Relaxed structures: I41/amd Sn(101) on R-3m RbLuO2(10-14)

5 cells of Sn(101) on 4 of RbLuO2(10-14), with [10-1] along [1-210]; the film is strained by +3.2% and +1.3% in the plane and −1.6% along its normal. The learned potential PET-MAD placed the film on the substrate, for up to three pairs of terminations. DFT then relaxed up to 6 Å on each side of the interface, with the rest of the substrate held and the rest of the film rigid, and the same atoms of each slab alone.

The interface (Lu32O64Rb32Sn50), relaxed in r2SCAN+rVV10:
178
Lattice="-6.7329 0 0 -3.3664 -15.0524 0 0 0 46.08" pbc="T T F"
Rb -8.411 -10.613 6.952
Rb -5.045 -10.613 6.952
Rb -5.045 -3.087 6.952
Rb -1.678 -3.087 6.952
O -6.734 -8.237 7.285
O -3.368 -8.237 7.285
O -6.734 -0.711 7.285
O -3.368 -0.711 7.285
Lu -8.418 -14.417 7.576
Lu -5.051 -14.417 7.576
Lu -5.051 -6.891 7.576
Lu -1.685 -6.891 7.576
O -6.732 -12.872 7.674
O -3.366 -12.872 7.674
O -6.732 -5.346 7.674
O -3.366 -5.346 7.674
O -8.416 -14.264 9.702
O -5.05 -14.264 9.702
O -5.05 -6.737 9.702
O -1.683 -6.737 9.702
Lu -6.733 -12.755 9.896
Lu -3.367 -12.755 9.896
Rb -6.731 -9.116 9.887
Rb -3.365 -9.116 9.887
Lu -6.733 -5.229 9.896
Lu -3.367 -5.229 9.896
Rb -6.731 -1.589 9.887
Rb -3.365 -1.589 9.887
O -8.416 -11.329 10.177
O -5.049 -11.329 10.177
O -5.049 -3.802 10.177
O -1.683 -3.802 10.177
O -6.733 -12.745 12.175
O -3.366 -12.745 12.175
O -6.733 -5.219 12.175
O -3.366 -5.219 12.175
Lu -8.416 -11.292 12.433
Lu -5.05 -11.292 12.433
Rb -5.05 -7.529 12.433
Rb -1.683 -7.529 12.433
Lu -5.05 -3.766 12.433
Lu -1.683 -3.766 12.433
Rb -5.05 -0.003 12.433
Rb -1.683 -0.003 12.433
O -6.733 -9.839 12.691
O -3.366 -9.839 12.691
O -6.733 -2.312 12.691
O -3.366 -2.312 12.691
O -8.416 -11.24 14.671
O -5.05 -11.24 14.671
O -5.05 -3.713 14.671
O -1.683 -3.713 14.671
Rb -6.733 -13.549 14.929
Rb -3.366 -13.549 14.929
Lu -6.733 -9.786 14.929
Lu -3.366 -9.786 14.929
Rb -6.733 -6.023 14.929
Rb -3.366 -6.023 14.929
Lu -6.733 -2.26 14.929
Lu -3.366 -2.26 14.929
O -8.416 -8.333 15.188
O -5.05 -8.333 15.188
O -5.05 -0.807 15.188
O -1.683 -0.807 15.188
O -6.733 -9.734 17.168
O -3.366 -9.734 17.168
O -6.733 -2.208 17.168
O -3.366 -2.208 17.168
Rb -8.416 -12.044 17.426
Rb -5.05 -12.044 17.426
Lu -8.416 -8.28 17.426
Lu -5.05 -8.28 17.426
Rb -5.05 -4.517 17.426
Rb -1.683 -4.517 17.426
Lu -5.05 -0.754 17.426
Lu -1.683 -0.754 17.426
O -6.733 -14.353 17.684
O -3.366 -14.353 17.684
O -6.733 -6.827 17.684
O -3.366 -6.827 17.684
O -8.416 -8.228 19.664
O -5.05 -8.228 19.664
O -5.05 -0.702 19.664
O -1.683 -0.702 19.664
Lu -6.733 -14.301 19.922
Lu -3.366 -14.301 19.922
Rb -6.733 -10.538 19.922
Rb -3.366 -10.538 19.922
Lu -6.733 -6.775 19.922
Lu -3.366 -6.775 19.922
Rb -6.733 -3.012 19.922
Rb -3.366 -3.012 19.922
O -8.416 -12.848 20.18
O -5.05 -12.848 20.18
O -5.05 -5.321 20.18
O -1.683 -5.321 20.18
O -6.724 -14.252 22.15
O -3.374 -14.253 22.148
O -6.741 -6.698 22.152
O -3.365 -6.699 22.157
Lu -8.415 -12.818 22.402
Lu -5.048 -12.824 22.379
Rb -5.053 -8.966 22.424
Lu -5.056 -5.307 22.417
Lu -1.685 -5.299 22.413
Rb -5.049 -1.437 22.532
Rb -1.69 -1.441 22.531
O -6.742 -11.336 22.648
Rb -8.412 -8.942 22.569
O -3.353 -11.337 22.656
O -6.737 -3.798 22.747
O -3.373 -3.799 22.738
O -8.414 -12.729 24.552
O -5.047 -12.747 24.576
O -5.057 -5.217 24.609
O -1.691 -5.218 24.606
Lu -6.673 -11.303 24.776
Lu -3.416 -11.314 24.785
O -5.044 -9.916 24.897
Lu -6.739 -3.853 24.874
Lu -3.376 -3.85 24.862
Rb -3.379 -14.922 25.154
Rb -6.763 -14.847 25.204
Rb -3.401 -7.488 25.287
O -5.061 -2.407 25.284
O -1.701 -2.403 25.289
O -8.408 -10.028 25.398
Rb -6.745 -7.507 25.421
Sn -1.826 -2.056 27.497
Sn -4.952 -2.042 27.491
Sn -8.398 -10.592 27.575
Sn -1.619 -4.961 28.095
Sn -4.952 -13.874 28.229
Sn -8.698 -13.732 28.233
Sn -5.333 -4.926 28.244
Sn -5.447 -10.9 28.263
Sn -4.935 -7.939 28.44
Sn -1.996 -7.849 28.583
Sn -6.841 -13.928 30.545
Sn -3.385 -4.779 30.573
Sn -6.662 -1.809 30.643
Sn -3.242 -10.844 30.672
Sn -6.754 -7.829 30.74
Sn -3.663 -13.869 31.036
Sn -6.924 -10.855 30.966
Sn -6.986 -4.805 30.97
Sn -3.697 -1.827 31.12
Sn -3.648 -7.811 31.192
Sn -8.283 -13.85 33.273
Sn -4.917 -10.839 33.273
Sn -8.283 -7.829 33.273
Sn -4.917 -4.818 33.273
Sn -1.55 -1.808 33.273
Sn -5.266 -13.85 33.857
Sn -8.633 -10.84 33.857
Sn -5.266 -7.829 33.857
Sn -1.9 -4.819 33.857
Sn -5.266 -1.808 33.857
Sn -3.187 -13.853 36.173
Sn -6.553 -10.842 36.173
Sn -3.187 -7.832 36.173
Sn -6.553 -4.821 36.173
Sn -3.187 -1.811 36.173
Sn -6.826 -13.853 36.532
Sn -3.46 -10.843 36.532
Sn -6.826 -7.832 36.532
Sn -3.46 -4.822 36.532
Sn -6.826 -1.811 36.532
Sn -4.812 -13.85 38.829
Sn -8.178 -10.839 38.829
Sn -4.812 -7.829 38.829
Sn -1.445 -4.818 38.829
Sn -4.812 -1.808 38.829
Sn -8.562 -13.848 39.077
Sn -5.195 -10.838 39.077
Sn -1.829 -7.828 39.077
Sn -5.195 -4.817 39.077
Sn -1.829 -1.806 39.077

The strained slab of I41/amd Sn(101) alone (Sn50), relaxed in r2SCAN+rVV10:
50
Lattice="-6.7329 0 0 -3.3664 -15.0524 0 0 0 25.6" pbc="T T F"
Sn -5.005 -13.795 7.398
Sn -8.372 -10.784 7.398
Sn -5.005 -7.774 7.398
Sn -1.639 -4.763 7.398
Sn -5.005 -1.753 7.398
Sn -8.783 -13.788 7.547
Sn -5.417 -10.777 7.547
Sn -2.05 -7.767 7.547
Sn -5.417 -4.756 7.547
Sn -2.05 -1.746 7.547
Sn -6.801 -13.791 9.841
Sn -3.435 -10.781 9.841
Sn -6.801 -7.771 9.841
Sn -3.435 -4.76 9.841
Sn -6.801 -1.749 9.841
Sn -3.673 -13.791 10.282
Sn -7.04 -10.781 10.282
Sn -3.673 -7.77 10.282
Sn -7.04 -4.76 10.282
Sn -3.673 -1.749 10.282
Sn -8.316 -13.801 12.5
Sn -4.95 -10.791 12.5
Sn -8.316 -7.78 12.5
Sn -4.95 -4.77 12.5
Sn -1.583 -1.759 12.5
Sn -5.299 -13.802 13.084
Sn -8.666 -10.792 13.084
Sn -5.299 -7.781 13.084
Sn -1.933 -4.771 13.084
Sn -5.299 -1.76 13.084
Sn -3.22 -13.804 15.401
Sn -6.586 -10.794 15.401
Sn -3.22 -7.784 15.401
Sn -6.586 -4.773 15.401
Sn -3.22 -1.762 15.401
Sn -6.859 -13.805 15.759
Sn -3.493 -10.794 15.759
Sn -6.859 -7.784 15.759
Sn -3.493 -4.773 15.759
Sn -6.859 -1.763 15.759
Sn -4.845 -13.802 18.057
Sn -8.211 -10.791 18.057
Sn -4.845 -7.781 18.057
Sn -1.478 -4.77 18.057
Sn -4.845 -1.76 18.057
Sn -8.595 -13.8 18.304
Sn -5.228 -10.79 18.304
Sn -1.862 -7.779 18.304
Sn -5.228 -4.769 18.304
Sn -1.862 -1.758 18.304
